Relaxed surfaces of Hf5N8Sc2Li2 (P-3m1)

Miller indices refer to the conventional cell with roughly a = 3.2 Å, c = 21.1 Å. A slab's termination, or an adsorbate's site, needn't be the most stable one. Unless it was free, the lattice is the bulk crystal's, which may come from another functional.

A (0001) slab (5 Hf, 2 Li, 8 N and 2 Sc atoms), relaxed in r2SCAN:
17
Lattice="3.2013 0 0 -1.6007 2.7724 0 0 0 34.8045" pbc="T T F"
Li 0 1.848 7.387
N 1.601 0.924 8.385
Hf 0 0 9.546
N 0 1.848 10.881
Hf 1.601 0.924 12.209
N 0 0 13.482
Sc 0 1.848 14.795
N 1.601 0.924 16.127
Hf 0 0 17.402
N 0 1.848 18.677
Sc 1.601 0.924 20.01
N 0 0 21.322
Hf 0 1.848 22.596
N 1.601 0.924 23.924
Hf 0 0 25.259
N 0 1.848 26.419
Li 1.601 0.924 27.417

A (01-16) slab (25 Hf, 10 Li, 40 N and 10 Sc atoms), relaxed in r2SCAN:
85
Lattice="3.2013 0 0 0 26.8686 0 0 0 24.742" pbc="T T F"
Li 0 8.66 7.121
N 1.601 7.362 7.339
N 1.601 4.331 7.46
Hf 0 5.924 7.51
Li 0 11.587 7.615
N 1.601 1.257 7.739
Hf 0 2.786 7.751
Sc 0 26.537 7.948
N 1.601 24.921 8.016
Hf 0 23.387 8.24
N 1.601 21.871 8.251
N 1.601 12.639 8.375
N 1.601 18.715 8.442
Sc 0 20.278 8.449
N 1.601 15.637 8.539
Hf 0 14.027 8.644
Hf 0 17.2 8.656
Hf 1.601 7.88 9.437
N 0 9.301 9.428
Li 1.601 10.69 9.444
N 0 6.186 9.605
N 0 2.975 9.846
Hf 1.601 4.554 9.792
Sc 1.601 1.394 10.043
N 0 26.686 10.115
N 0 23.552 10.33
Hf 1.601 25.151 10.284
Li 1.601 12.801 10.459
N 0 20.389 10.631
Sc 1.601 21.953 10.552
N 0 14.078 10.73
Hf 1.601 18.799 10.748
N 0 17.212 10.807
Hf 1.601 15.665 10.862
N 1.601 11.119 11.646
N 1.601 7.947 11.702
Hf 0 9.595 11.677
Hf 0 6.337 11.849
Li 0 12.367 11.95
N 1.601 4.772 12.002
Sc 0 3.166 12.105
N 1.601 1.573 12.258
Hf 0 0 12.371
N 1.601 25.295 12.484
Sc 0 23.702 12.637
N 1.601 22.097 12.74
Li 0 14.502 12.792
Hf 0 20.532 12.893
N 1.601 18.921 13.04
N 1.601 15.749 13.096
Hf 0 17.273 13.065
N 0 9.657 13.935
Hf 1.601 11.204 13.88
Hf 1.601 8.07 13.994
N 0 12.791 14.012
N 0 6.48 14.111
Sc 1.601 4.916 14.19
Li 1.601 14.068 14.283
N 0 3.317 14.412
Hf 1.601 1.718 14.458
N 0 0.183 14.627
Sc 1.601 25.475 14.699
Hf 1.601 22.314 14.95
N 0 23.893 14.896
N 0 20.683 15.137
Li 1.601 16.179 15.298
N 0 17.568 15.314
Hf 1.601 18.988 15.305
Hf 0 9.669 16.086
Hf 0 12.841 16.098
N 1.601 11.231 16.203
Sc 0 6.591 16.293
N 1.601 8.154 16.3
N 1.601 14.23 16.367
Hf 0 3.481 16.502
N 1.601 4.998 16.491
N 1.601 1.947 16.726
Sc 0 0.332 16.794
Hf 0 24.083 16.991
N 1.601 25.611 17.003
Li 0 15.281 17.127
Hf 0 20.945 17.232
N 1.601 22.538 17.282
N 1.601 19.506 17.403
Li 0 18.209 17.621

A (01-13) slab (20 Hf, 8 Li, 32 N and 8 Sc atoms), relaxed in r2SCAN:
68
Lattice="3.2013 0 0 -1.6007 22.6802 0 0 0 25.6099" pbc="T T F"
N 0 3.961 7.667
Hf 1.601 5.145 7.944
Li 0 11.815 8.097
N 0 6.864 8.291
Sc 1.601 19.676 8.32
N 0 21.148 8.636
Hf 1.601 8.316 8.742
N 1.601 12.961 8.81
N 0 9.781 9.016
Hf 1.601 22.624 9.11
Hf 0 14.274 9.304
N 1.601 1.432 9.37
Sc 0 3.016 9.527
Li 1.601 10.962 9.546
N 1.601 15.89 9.625
N 1.601 4.714 10.023
Hf 0 17.426 9.951
N 1.601 19 10.381
Hf 0 6.217 10.514
N 1.601 7.793 10.776
Sc 0 20.522 10.836
Li 1.601 12.754 10.871
N 1.601 22.15 11.137
Hf 0 9.353 11.241
N 0 13.898 11.352
Hf 1.601 1.045 11.565
N 1.601 10.84 11.63
Hf 1.601 15.405 11.843
N 0 2.566 11.857
N 0 16.926 12.125
Sc 1.601 4.089 12.24
Li 0 11.936 12.182
N 0 5.688 12.622
Hf 1.601 18.467 12.558
N 0 20.042 12.988
Hf 1.601 7.263 13.052
Li 0 13.794 13.428
Sc 1.601 21.641 13.37
N 0 8.805 13.485
N 1.601 0.484 13.753
Hf 1.601 10.325 13.766
Hf 0 2.005 14.045
N 1.601 14.89 13.98
N 0 11.832 14.258
Hf 0 16.378 14.368
N 1.601 3.581 14.472
Li 1.601 12.976 14.739
Sc 0 5.208 14.774
N 1.601 17.938 14.833
Hf 0 19.513 15.096
N 1.601 6.73 15.229
N 1.601 21.016 15.587
Hf 0 8.305 15.659
N 1.601 9.84 15.985
Sc 1.601 0.034 16.083
Li 1.601 14.769 16.063
N 0 1.618 16.24
Hf 0 11.456 16.306
Hf 1.601 3.106 16.5
N 0 15.949 16.594
N 1.601 12.769 16.8
Hf 1.601 17.414 16.867
N 0 4.582 16.974
Sc 1.601 6.055 17.29
N 0 18.866 17.319
Li 0 13.916 17.513
Hf 1.601 20.586 17.666
N 0 21.769 17.943

A (01-12) slab (20 Hf, 8 Li, 32 N and 8 Sc atoms), relaxed in r2SCAN:
68
Lattice="3.2013 0 0 0 21.8165 0 0 0 25.5994" pbc="T T F"
Li 0 10.621 6.781
N 0 12.355 7.45
Sc 0 18.943 7.814
N 0 4.096 8.005
Hf 1.601 13.418 8.043
N 1.601 20.363 8.288
Hf 1.601 5.239 8.415
N 0 15.08 8.664
Hf 0 21.772 8.938
N 0 6.881 9.015
Hf 1.601 16.476 9.144
Li 0 11.534 9.274
N 1.601 1.394 9.385
Hf 1.601 8.337 9.45
Sc 0 2.951 9.737
N 0 18.014 9.749
N 0 9.669 10.129
N 1.601 12.809 10.079
N 1.601 4.568 10.431
Sc 1.601 19.473 10.41
Li 1.601 10.783 10.75
Hf 0 14.187 10.739
N 0 21.047 10.89
Hf 0 6.015 11.101
N 1.601 15.721 11.228
Hf 1.601 0.737 11.508
N 1.601 7.53 11.536
Hf 0 17.222 11.838
N 0 2.203 11.991
Hf 0 8.985 12.183
Li 1.601 12.455 12.184
N 1.601 18.726 12.469
Sc 1.601 3.685 12.557
N 1.601 10.426 12.788
N 0 13.505 12.811
Sc 0 20.246 13.043
N 0 5.205 13.13
Li 0 11.476 13.415
Hf 1.601 14.945 13.417
N 1.601 21.728 13.608
Hf 1.601 6.709 13.762
Hf 0 1.377 14.091
N 0 16.4 14.063
N 0 8.21 14.371
Hf 1.601 17.916 14.499
N 1.601 2.883 14.71
Li 0 13.147 14.849
Hf 1.601 9.743 14.861
Sc 0 4.457 15.189
N 0 19.362 15.168
N 0 11.121 15.52
N 1.601 14.261 15.47
N 1.601 5.917 15.85
Sc 1.601 20.98 15.862
Hf 0 15.594 16.15
N 0 0.72 16.215
Li 1.601 12.397 16.325
Hf 0 7.454 16.455
N 1.601 17.049 16.585
Hf 1.601 2.158 16.662
N 1.601 8.851 16.936
Hf 0 18.691 17.184
N 0 3.567 17.311
Hf 0 10.512 17.556
N 1.601 19.834 17.594
Sc 1.601 4.988 17.785
N 1.601 11.575 18.149
Li 1.601 13.309 18.819
